Relaxed structures: F-43m GaAs(110) on Pnma SrZrO3(001)

2 cells of GaAs(110) on 1 of SrZrO3(001), with [001] along [100]; the film is strained by +3.1% and +2.7% in the plane and −1.3% along its normal. The learned potential PET-MAD placed the film on the substrate, for up to three pairs of terminations. DFT then relaxed up to 6 Å on each side of the interface, with the rest of the substrate held and the rest of the film rigid, and the same atoms of each slab alone.

The interface (24 As, 24 Ga, 42 O, 14 Sr and 14 Zr atoms), relaxed in r2SCAN+rVV10:
118
Lattice="5.8258 0 0 0 8.203 0 0 0 56" pbc="T T F"
O 1.919 0.054 6.629
O 1.92 4.051 6.628
O 5.608 6.154 7.132
Sr 3.055 6.155 7.34
Sr 3.083 2.054 7.502
O 5.647 2.052 7.577
Zr 0.242 4.15 7.571
Zr 0.242 8.158 7.57
O 4.127 4.293 8.724
O 4.128 8.012 8.725
O 1.122 4.355 9.325
O 1.123 7.947 9.322
O 2.739 2.052 9.996
Zr 2.95 0.008 10.396
Zr 2.95 4.094 10.396
Sr 5.63 6.154 10.429
Sr 0.183 2.052 10.457
O 3.033 6.153 10.805
O 4.588 0.313 11.648
O 4.588 3.789 11.648
O 1.675 0.313 12.084
O 1.675 3.789 12.084
O 0.107 6.152 12.891
Zr 0 0 13.312
Sr 3.091 2.051 13.276
Zr 0 4.102 13.312
Sr 2.735 6.152 13.347
O 5.718 2.051 13.732
O 4.151 4.414 14.539
O 4.151 7.89 14.539
O 1.238 4.414 14.975
O 1.238 7.89 14.975
O 2.806 2.051 15.782
Zr 2.913 0 16.203
Sr 0.178 2.051 16.238
Zr 2.913 4.102 16.203
Sr 5.648 6.152 16.167
O 3.02 6.152 16.623
O 4.588 0.313 17.43
O 4.588 3.789 17.43
O 1.675 0.313 17.866
O 1.675 3.789 17.866
O 0.107 6.152 18.673
Zr 0 0 19.094
Sr 3.091 2.051 19.058
Zr 0 4.102 19.094
Sr 2.735 6.152 19.129
O 5.718 2.051 19.514
O 4.151 4.414 20.321
O 4.151 7.89 20.321
O 1.243 4.354 20.765
O 1.244 7.949 20.763
O 2.852 2.048 21.708
Sr 5.664 6.154 21.94
Sr 0.129 2.054 22.037
Zr 2.918 4.121 21.99
Zr 2.918 8.177 21.99
O 2.99 6.15 22.262
O 4.694 0.119 23.131
O 4.695 3.993 23.128
O 1.852 0.096 23.798
O 1.852 3.98 23.797
O 5.769 6.152 24.427
O 5.756 2.051 24.61
Zr 0.017 0.008 24.835
Sr 3.192 2.034 24.764
Zr 0.016 4.105 24.833
Sr 3.121 6.135 24.76
O 4.188 4.099 25.993
O 4.191 8.122 25.994
As 1.728 1.91 27.428
As 1.684 6.016 27.42
Ga 3.182 4.005 27.616
Ga 3.187 8.086 27.619
Ga 0.356 1.909 29.453
As 4.76 3.96 29.484
Ga 0.346 6.01 29.467
As 4.762 8.059 29.487
As 1.831 1.909 31.433
Ga 3.261 3.957 31.442
As 1.836 6.01 31.433
Ga 3.261 8.063 31.442
Ga 0.352 1.907 33.407
As 4.746 3.958 33.407
Ga 0.352 6.009 33.407
As 4.746 8.06 33.407
As 1.833 1.908 35.378
Ga 3.264 3.958 35.378
As 1.833 6.009 35.378
Ga 3.264 8.059 35.378
Ga 0.352 1.907 37.349
As 4.746 3.958 37.348
Ga 0.352 6.009 37.349
As 4.746 8.06 37.348
As 1.833 1.908 39.319
Ga 3.264 3.958 39.319
As 1.833 6.009 39.319
Ga 3.264 8.059 39.319
Ga 0.352 1.907 41.29
As 4.746 3.958 41.29
Ga 0.352 6.009 41.29
As 4.746 8.06 41.29
As 1.833 1.908 43.261
Ga 3.264 3.958 43.261
As 1.833 6.009 43.261
Ga 3.264 8.059 43.261
Ga 0.339 1.907 45.22
As 4.722 3.958 45.242
Ga 0.339 6.009 45.22
As 4.722 8.06 45.242
As 1.85 1.904 47.199
As 1.85 6.006 47.199
Ga 3.276 3.955 47.274
Ga 3.276 8.057 47.274
Ga 5.774 1.901 48.721
Ga 5.774 6.003 48.721
As 4.594 3.95 49.371
As 4.594 8.051 49.371

The strained slab of F-43m GaAs(110) alone (24 As and 24 Ga atoms), relaxed in r2SCAN+rVV10:
48
Lattice="5.8258 0 0 0 8.203 0 0 0 35.84" pbc="T T F"
As 1.709 1.886 6.884
As 1.708 5.987 6.883
Ga 2.892 3.938 7.533
Ga 2.891 8.039 7.534
Ga 0.394 1.889 8.98
Ga 0.394 5.99 8.98
As 4.794 3.94 9.055
As 4.793 8.041 9.053
As 1.844 1.893 11.012
Ga 3.287 3.942 11.034
As 1.845 5.995 11.011
Ga 3.288 8.046 11.034
Ga 0.384 1.892 12.993
As 4.778 3.943 12.993
Ga 0.384 5.994 12.993
As 4.778 8.045 12.993
As 1.865 1.893 14.963
Ga 3.296 3.943 14.964
As 1.865 5.994 14.963
Ga 3.296 8.044 14.964
Ga 0.384 1.892 16.934
As 4.778 3.943 16.934
Ga 0.384 5.994 16.934
As 4.778 8.045 16.934
As 1.865 1.893 18.905
Ga 3.296 3.943 18.905
As 1.865 5.994 18.905
Ga 3.296 8.044 18.905
Ga 0.384 1.892 20.876
As 4.778 3.943 20.876
Ga 0.384 5.994 20.876
As 4.778 8.045 20.876
As 1.865 1.893 22.846
Ga 3.296 3.943 22.847
As 1.865 5.994 22.846
Ga 3.296 8.044 22.847
Ga 0.371 1.892 24.806
As 4.754 3.943 24.828
Ga 0.371 5.994 24.806
As 4.754 8.045 24.828
As 1.882 1.889 26.785
As 1.882 5.99 26.785
Ga 3.308 3.94 26.86
Ga 3.308 8.042 26.86
Ga 5.806 1.886 28.306
Ga 5.806 5.987 28.306
As 4.626 3.935 28.957
As 4.626 8.036 28.957

The interface (24 As, 24 Ga, 42 O, 14 Sr and 14 Zr atoms), relaxed in r2SCAN+rVV10:
118
Lattice="5.8258 0 0 0 8.203 0 0 0 56" pbc="T T F"
O 3.854 0.058 6.544
O 1.856 3.995 6.668
O 0.119 6.17 7.22
Sr 2.794 6.202 7.502
Sr 2.951 2.092 7.594
Zr 5.497 8.143 7.569
Zr 0.204 4.144 7.658
O 5.69 2.047 7.782
O 4.084 4.371 8.744
O 1.447 8.005 9.008
O 4.395 7.757 9.134
O 1.12 4.295 9.403
O 2.854 2.05 10.099
Sr 0.147 2.05 10.493
Zr 2.958 4.105 10.484
Sr 5.743 6.191 10.498
Zr 2.89 8.201 10.498
O 2.907 6.142 10.919
O 4.588 0.313 11.729
O 4.588 3.789 11.729
O 1.675 0.313 12.165
O 1.675 3.789 12.165
O 0.107 6.152 12.972
Zr 0 0 13.393
Sr 3.091 2.051 13.357
Zr 0 4.102 13.393
Sr 2.735 6.152 13.428
O 5.718 2.051 13.813
O 4.151 4.414 14.62
O 4.151 7.89 14.62
O 1.238 4.414 15.056
O 1.238 7.89 15.056
O 2.806 2.051 15.863
Sr 5.648 6.152 16.248
Zr 2.913 0 16.284
Sr 0.178 2.051 16.319
Zr 2.913 4.102 16.284
O 3.02 6.152 16.704
O 4.588 0.313 17.511
O 4.588 3.789 17.511
O 1.675 0.313 17.947
O 1.675 3.789 17.947
O 0.107 6.152 18.754
Sr 3.091 2.051 19.139
Zr 0 0 19.175
Zr 0 4.102 19.175
Sr 2.735 6.152 19.21
O 5.718 2.051 19.595
O 4.151 4.414 20.402
O 4.151 7.89 20.402
O 1.317 7.86 20.701
O 1.207 4.304 20.893
O 3.031 2.08 21.784
Zr 2.938 8.192 22.012
Zr 2.908 4.14 22.072
Sr 5.784 6.184 22.116
Sr 0.004 2.165 22.161
O 2.804 6.157 22.388
O 1.324 0.363 23.285
O 4.586 4.091 23.373
O 4.363 0.041 23.494
O 1.678 3.927 23.877
O 5.762 6.217 24.671
O 5.561 2.018 24.84
Sr 3.101 2.063 24.811
Sr 3.11 6.051 24.841
Zr 0.294 0.05 24.875
Zr 5.785 4.091 25.121
O 2.237 8.142 25.718
O 4.018 4.102 26.177
As 1.285 2.211 27.604
As 1.247 5.8 27.583
Ga 2.257 8.108 27.651
Ga 2.968 4.035 27.797
As 4.261 8.107 29.346
Ga 5.716 1.988 29.585
Ga 5.713 6.031 29.592
As 4.337 4.01 29.744
As 1.375 1.915 31.543
As 1.379 6.101 31.541
Ga 2.868 8.111 31.456
Ga 2.732 4.007 31.578
Ga 5.713 1.957 33.498
As 4.282 4.008 33.498
Ga 5.713 6.058 33.498
As 4.282 8.109 33.498
As 1.369 1.957 35.468
Ga 2.8 4.007 35.469
As 1.369 6.059 35.468
Ga 2.8 8.109 35.469
Ga 5.713 1.957 37.439
As 4.282 4.008 37.439
Ga 5.713 6.058 37.439
As 4.282 8.109 37.439
As 1.369 1.957 39.41
Ga 2.8 4.007 39.41
As 1.369 6.059 39.41
Ga 2.8 8.109 39.41
Ga 5.713 1.957 41.381
As 4.282 4.008 41.381
Ga 5.713 6.058 41.381
As 4.282 8.109 41.381
As 1.369 1.957 43.352
Ga 2.8 4.007 43.352
As 1.369 6.059 43.352
Ga 2.8 8.109 43.352
Ga 5.7 1.957 45.311
As 4.258 4.008 45.333
Ga 5.7 6.058 45.311
As 4.258 8.109 45.333
As 1.386 1.953 47.29
As 1.386 6.055 47.29
Ga 2.811 4.005 47.365
Ga 2.811 8.106 47.365
Ga 5.31 1.95 48.811
Ga 5.31 6.052 48.811
As 4.13 3.999 49.462
As 4.13 8.101 49.462
